Relaxed crystal structures

Y16Hf4N21 (P-4), no spin, relaxed in r2SCAN:
{"group": "P-4", "cell": {"a": 7.65, "c": 9.858}, "sites": [["N", "1a", 0, 0, 0], ["Y", "4h", 0.1015, 0.8005, 0.8748], ["Y", "4h", 0.3014, 0.3975, 0.874], ["Y", "4h", 0.1031, 0.7979, 0.3755], ["Y", "4h", 0.2996, 0.3971, 0.3741], ["Hf", "2g", 0, 0.5, 0.1156], ["Hf", "2g", 0, 0.5, 0.6116], ["N", "2g", 0, 0.5, 0.8957], ["N", "2g", 0, 0.5, 0.401], ["N", "4h", 0.2472, 0.1068, 0.8491], ["N", "4h", 0.5971, 0.2877, 0.8763], ["N", "4h", 0.2167, 0.0942, 0.3746], ["N", "4h", 0.5895, 0.2845, 0.3777]]}

NeY16Hf4N20 (P-4), no spin, relaxed in r2SCAN:
{"group": "P-4", "cell": {"a": 7.663, "c": 9.686}, "sites": [["Ne", "1a", 0, 0, 0], ["Y", "4h", 0.1117, 0.7835, 0.8659], ["Y", "4h", 0.3016, 0.3946, 0.8736], ["Y", "4h", 0.1013, 0.7985, 0.3743], ["Y", "4h", 0.3007, 0.4015, 0.3774], ["Hf", "2g", 0, 0.5, 0.1228], ["Hf", "2g", 0, 0.5, 0.6158], ["N", "2g", 0, 0.5, 0.879], ["N", "2g", 0, 0.5, 0.3848], ["N", "4h", 0.2334, 0.0971, 0.8669], ["N", "4h", 0.5964, 0.2875, 0.8734], ["N", "4h", 0.2187, 0.0948, 0.375], ["N", "4h", 0.5948, 0.2847, 0.3759]]}

Y16Hf4N21 (P1), no spin, relaxed in r2SCAN:
{"group": "P1", "cell": {"a": 7.632, "b": 7.64, "c": 9.898, "alpha": 89.94, "beta": 89.62, "gamma": 90.14}, "sites": [["N", "1a", 0.19, 0.095, 0.128], ["Y", "1a", 0.1263, 0.3075, -0.0055], ["Y", "1a", 0.7288, 0.114, -0.0104], ["Y", "1a", 0.9253, 0.7159, -0.0086], ["Y", "1a", 0.3205, 0.9124, -0.0063], ["Hf", "1a", 0.5276, 0.5114, 0.0069], ["N", "1a", 0.9972, 0.9971, 0.9417], ["N", "1a", 0.6234, 0.7994, -0.0084], ["N", "1a", 0.2456, 0.6084, -0.0068], ["N", "1a", 0.4508, 0.2438, 0.978], ["N", "1a", 0.816, 0.4194, -0.0078], ["Y", "1a", 0.6296, 0.8115, 0.2451], ["Y", "1a", 0.2328, 0.6171, 0.2489], ["Y", "1a", 0.414, 0.209, 0.2418], ["Y", "1a", 0.8285, 0.4129, 0.2467], ["Hf", "1a", 0.0205, 0.0109, 0.2629], ["N", "1a", 0.5296, 0.5107, 0.2202], ["N", "1a", 0.1139, 0.3467, 0.2721], ["N", "1a", 0.749, 0.1081, 0.2415], ["N", "1a", 0.9395, 0.736, 0.2422], ["N", "1a", 0.3532, 0.8926, 0.2732], ["Y", "1a", 0.1311, 0.3172, 0.4956], ["Y", "1a", 0.7253, 0.1169, 0.4955], ["Y", "1a", 0.9262, 0.7121, 0.4972], ["Y", "1a", 0.332, 0.9084, 0.4962], ["Hf", "1a", 0.5286, 0.5131, 0.5123], ["N", "1a", 0.0282, 0.0132, 0.4886], ["N", "1a", 0.6297, 0.7955, 0.4995], ["N", "1a", 0.2496, 0.6086, 0.5035], ["N", "1a", 0.4353, 0.2334, 0.4942], ["N", "1a", 0.8065, 0.4199, 0.4956], ["Y", "1a", 0.6287, 0.8134, 0.745], ["Y", "1a", 0.2279, 0.6135, 0.7458], ["Y", "1a", 0.427, 0.2137, 0.7445], ["Y", "1a", 0.828, 0.4126, 0.7443], ["Hf", "1a", 0.0274, 0.0144, 0.7423], ["N", "1a", 0.5286, 0.5156, 0.7251], ["N", "1a", 0.1213, 0.2985, 0.743], ["N", "1a", 0.7361, 0.1102, 0.7338], ["N", "1a", 0.9328, 0.7167, 0.7362], ["N", "1a", 0.3152, 0.9197, 0.7444]]}

Y16Hf4N20Br (P-4), no spin, relaxed in r2SCAN:
{"group": "P-4", "cell": {"a": 7.6, "c": 10.509}, "sites": [["Br", "1a", 0, 0, 0], ["Y", "4h", 0.1204, 0.7805, 0.8375], ["Y", "4h", 0.3041, 0.387, 0.8735], ["Y", "4h", 0.1034, 0.7959, 0.3809], ["Y", "4h", 0.3022, 0.407, 0.3836], ["Hf", "2g", 0, 0.5, 0.1074], ["Hf", "2g", 0, 0.5, 0.6033], ["N", "2g", 0, 0.5, 0.8995], ["N", "2g", 0, 0.5, 0.4124], ["N", "4h", 0.2528, 0.0934, 0.8295], ["N", "4h", 0.5972, 0.2916, 0.8788], ["N", "4h", 0.2189, 0.097, 0.3798], ["N", "4h", 0.5916, 0.2871, 0.3805]]}

Y16Hf4N20Cl (P1), no spin, relaxed in r2SCAN:
{"group": "P1", "cell": {"a": 7.628, "b": 7.636, "c": 9.891, "alpha": 90.16, "beta": 90.1, "gamma": 89.93}, "sites": [["Cl", "1a", 0.1008, 0.2937, 0.25], ["Y", "1a", 0.1014, 0.3005, 0.9772], ["Y", "1a", 0.7075, 0.0993, -0.0018], ["Y", "1a", 0.9013, 0.7037, -0.0028], ["Y", "1a", 0.2985, 0.9038, -0.0011], ["Hf", "1a", 0.4998, 0.5007, -0.0105], ["N", "1a", 0.0008, 0.0015, 0.0703], ["N", "1a", 0.0019, 0.0007, 0.9348], ["N", "1a", 0.5948, 0.7881, -0.0006], ["N", "1a", 0.2131, 0.5948, -0.0007], ["N", "1a", 0.4073, 0.2136, -0.0007], ["N", "1a", 0.7889, 0.407, -0.0007], ["Y", "1a", 0.5962, 0.7977, 0.2532], ["Y", "1a", 0.2133, 0.6183, 0.2529], ["Y", "1a", 0.4262, 0.1929, 0.2527], ["Y", "1a", 0.7801, 0.4117, 0.2527], ["Hf", "1a", 0.9845, 0.9689, 0.2703], ["N", "1a", 0.4972, 0.5003, 0.2553], ["N", "1a", 0.7125, 0.0941, 0.2581], ["N", "1a", 0.9008, 0.7076, 0.2575], ["N", "1a", 0.2939, 0.9037, 0.257], ["Y", "1a", 0.103, 0.3041, 0.5172], ["Y", "1a", 0.6991, 0.1019, 0.5031], ["Y", "1a", 0.8967, 0.6911, 0.5047], ["Y", "1a", 0.3042, 0.9003, 0.5016], ["Hf", "1a", 0.4984, 0.5002, 0.4993], ["N", "1a", -0.0006, -0.0022, 0.499], ["N", "1a", 0.5934, 0.7821, 0.5015], ["N", "1a", 0.2154, 0.5926, 0.4997], ["N", "1a", 0.4058, 0.2158, 0.4999], ["N", "1a", 0.7852, 0.4047, 0.5002], ["Y", "1a", 0.5991, 0.7994, 0.7481], ["Y", "1a", 0.2043, 0.6047, 0.7476], ["Y", "1a", 0.4058, 0.2, 0.7475], ["Y", "1a", 0.7959, 0.4019, 0.7479], ["Hf", "1a", -0.0014, -0.0056, 0.7349], ["N", "1a", 0.5001, 0.5008, 0.7608], ["N", "1a", 0.099, 0.2923, 0.745], ["N", "1a", 0.7105, 0.0968, 0.7444], ["N", "1a", 0.9034, 0.7115, 0.744], ["N", "1a", 0.2913, 0.9033, 0.7439]]}

Y16Hf4N20F (P-4), no spin, relaxed in r2SCAN:
{"group": "P-4", "cell": {"a": 7.654, "c": 9.714}, "sites": [["F", "1a", 0, 0, 0], ["Y", "4h", 0.106, 0.7936, 0.8718], ["Y", "4h", 0.3021, 0.3968, 0.8735], ["Y", "4h", 0.1021, 0.7974, 0.3749], ["Y", "4h", 0.3001, 0.3995, 0.3763], ["Hf", "2g", 0, 0.5, 0.1186], ["Hf", "2g", 0, 0.5, 0.6158], ["N", "2g", 0, 0.5, 0.8849], ["N", "2g", 0, 0.5, 0.3924], ["N", "4h", 0.24, 0.1016, 0.8603], ["N", "4h", 0.5989, 0.2872, 0.8744], ["N", "4h", 0.2177, 0.0942, 0.373], ["N", "4h", 0.5936, 0.2849, 0.3763]]}
